Relaxed structures: Sr2AgAuO4

In Sr2AgAuO4, one Sr atom in 6 was replaced by Na or Ca. All runs used one cell of 24 atoms, in which the atoms and the lattice relaxed.

Sr2AgAuO4 (C2/m), relaxed in r2SCAN+D4+SOC:
{"group": "C2/m", "cell": {"a": 7.248, "b": 9.497, "c": 3.595, "beta": 91.41}, "sites": [["Ag", "2a", 0, 0, 0], ["Au", "2b", 0, 0.5, 0], ["O", "4g", 0, 0.2852, 0], ["O", "4i", 0.249, 0.5, 0.2705], ["Sr", "4f", 0.25, 0.25, 0.5]]}

Na substituting for Sr in Sr2AgAuO4 (C2/m), 1 in 6, relaxed in r2SCAN (doubtful):
24
Lattice="-3.6925 -4.6605 3.63 3.7041 -4.6987 -3.669 7.1271 0.006 3.548" pbc="T T T"
Sr 1.828 -7.017 -1.799
O 5.435 -4.639 -1.05
O 3.654 -7.314 -0.129
Ag 3.614 -4.684 -0.053
Au 7.209 -4.665 -0.102
Ag 0.036 -9.334 -0.032
Au 0.02 -4.703 -0.004
O 0.015 -2.647 -0.011
O 3.575 -2.054 0.022
O 9.003 -4.688 0.844
O 1.794 -4.729 0.944
Sr 5.288 -7.003 1.73
Sr 5.4 -2.351 1.693
Sr -1.752 -7.025 1.793
Na 1.768 -7.014 1.762
Sr 1.762 -2.335 1.781
O -1.852 -4.687 2.622
O 5.353 -4.674 2.597
O 7.122 -6.743 3.505
O 3.541 -7.279 3.566
Au -0.084 -4.665 3.596
Ag 3.5 -4.694 3.555
O 3.51 -2.022 3.573
O 1.684 -4.643 4.57

Na substituting for Sr in Sr2AgAuO4 (C2/m), 1 in 6, relaxed in PBEsol:
24
Lattice="-3.6369 -4.698 3.615 3.6477 -4.721 -3.6346 7.0248 -0.0007 3.5297" pbc="T T T"
Sr 1.799 -7.061 -1.772
O 5.351 -4.685 -1.037
O 3.597 -7.395 -0.112
Au 7.109 -4.702 -0.079
Ag 0.034 -9.403 -0.02
Au 0.013 -4.725 -0.004
Ag 3.561 -4.714 -0.042
O 0.011 -2.687 -0.009
O 3.525 -2.032 0.029
O 8.889 -4.725 0.88
O 1.771 -4.742 0.954
Sr 5.203 -7.047 1.736
Sr 5.324 -2.366 1.689
Sr -1.718 -7.078 1.796
Na 1.743 -7.063 1.766
Sr 1.737 -2.353 1.776
O -1.832 -4.72 2.592
O 5.258 -4.703 2.567
O 7.008 -6.755 3.49
O 3.502 -7.371 3.572
Au -0.081 -4.702 3.583
Ag 3.452 -4.723 3.552
O 3.464 -2.019 3.56
O 1.669 -4.684 4.574

Na substituting for Sr in Sr2AgAuO4 (C2/m), 1 in 6, relaxed in r2SCAN+D4+SOC:
24
Lattice="-3.684 -4.6554 3.6085 3.6934 -4.6957 -3.6521 7.1027 0.0095 3.5234" pbc="T T T"
Sr 1.822 -7.011 -1.794
O 5.415 -4.634 -1.061
O 3.637 -7.313 -0.131
Ag 3.602 -4.679 -0.057
Au 7.182 -4.658 -0.112
Ag 0.033 -9.326 -0.035
Au 0.022 -4.7 -0.002
O 0.014 -2.652 -0.011
O 3.566 -2.045 0.016
O 8.969 -4.68 0.835
O 1.789 -4.724 0.946
Na 1.76 -7.007 1.747
Sr 5.271 -6.994 1.714
Sr 5.382 -2.347 1.679
Sr -1.751 -7.019 1.779
Sr 1.755 -2.331 1.769
O -1.849 -4.682 2.6
O 5.337 -4.669 2.574
O 3.522 -7.276 3.535
O 7.1 -6.729 3.482
Ag 3.487 -4.687 3.529
O 3.496 -2.01 3.548
Au -0.087 -4.659 3.573
O 1.675 -4.636 4.546

Ca substituting for Sr in Sr2AgAuO4 (C2/m), 1 in 6, relaxed in r2SCAN:
24
Lattice="-3.6935 -4.7186 3.5593 3.6622 -4.7668 -3.6544 7.1211 0.0593 3.5395" pbc="T T T"
O 5.372 -4.665 -1.158
Ag 3.584 -4.731 -0.07
Au 7.141 -4.687 -0.145
Ag 10.771 -4.704 -0.108
O 3.659 -2.034 -0.107
O 3.509 -7.428 -0.033
O 0.045 -6.819 0.005
Au 0.027 -4.775 0.005
O 0.015 -2.731 -0.011
O 8.911 -4.684 0.853
O 1.796 -4.797 1.018
Sr -1.85 -7.098 1.719
Ca 1.737 -7.09 1.71
Sr 5.324 -7.083 1.701
Sr 8.924 -7.066 1.676
Sr 5.365 -2.336 1.724
Sr 1.753 -2.348 1.757
O 5.378 -4.719 2.546
O -1.875 -4.745 2.56
O 3.43 -7.362 3.415
Au -0.094 -4.707 3.537
Ag 3.518 -4.699 3.508
O 3.491 -1.964 3.525
O 1.687 -4.668 4.513

Ca substituting for Sr in Sr2AgAuO4 (C2/m), 1 in 6, relaxed in PBEsol:
24
Lattice="-3.6486 -4.7092 3.5344 3.6157 -4.7484 -3.6191 7.0577 0.0567 3.5355" pbc="T T T"
Sr 1.779 -7.103 -1.84
O 5.307 -4.65 -1.135
Ag 3.547 -4.716 -0.056
Au 7.069 -4.674 -0.122
Ag 10.658 -4.688 -0.078
O 3.619 -2.027 -0.095
O 3.474 -7.406 -0.018
O 0.041 -6.797 0.012
Au 0.024 -4.759 0.01
O 0.014 -2.723 -0.008
O 8.83 -4.672 0.882
O 1.787 -4.783 1.023
Sr -1.828 -7.08 1.713
Ca 1.723 -7.071 1.711
Sr 5.273 -7.062 1.709
Sr 5.314 -2.33 1.728
Sr 1.739 -2.342 1.753
O -1.86 -4.733 2.543
O 5.322 -4.704 2.542
O 3.404 -7.346 3.41
Au -0.085 -4.697 3.521
Ag 3.493 -4.688 3.501
O 3.464 -1.962 3.515
O 1.689 -4.661 4.499

Ca substituting for Sr in Sr2AgAuO4 (C2/m), 1 in 6, relaxed in r2SCAN+D4+SOC:
24
Lattice="-3.6847 -4.7038 3.5414 3.6532 -4.7527 -3.6374 7.1051 0.0598 3.5236" pbc="T T T"
O 5.359 -4.651 -1.157
Ag 3.576 -4.716 -0.07
Au 7.124 -4.672 -0.145
Ag 10.745 -4.69 -0.107
O 3.651 -2.029 -0.108
O 3.5 -7.404 -0.032
O 0.045 -6.8 0.004
Au 0.027 -4.761 0.005
O 0.015 -2.722 -0.011
O 8.889 -4.669 0.852
O 1.792 -4.782 1.017
Ca 1.733 -7.068 1.701
Sr 5.313 -7.061 1.693
Sr 8.904 -7.044 1.667
Sr 1.749 -2.34 1.749
Sr 5.353 -2.329 1.717
O -1.87 -4.731 2.545
O 5.368 -4.704 2.532
O 3.421 -7.337 3.398
Au -0.093 -4.692 3.519
Ag 3.511 -4.683 3.49
O 3.483 -1.958 3.509
O 1.683 -4.653 4.494
Sr 5.258 -7.016 5.232
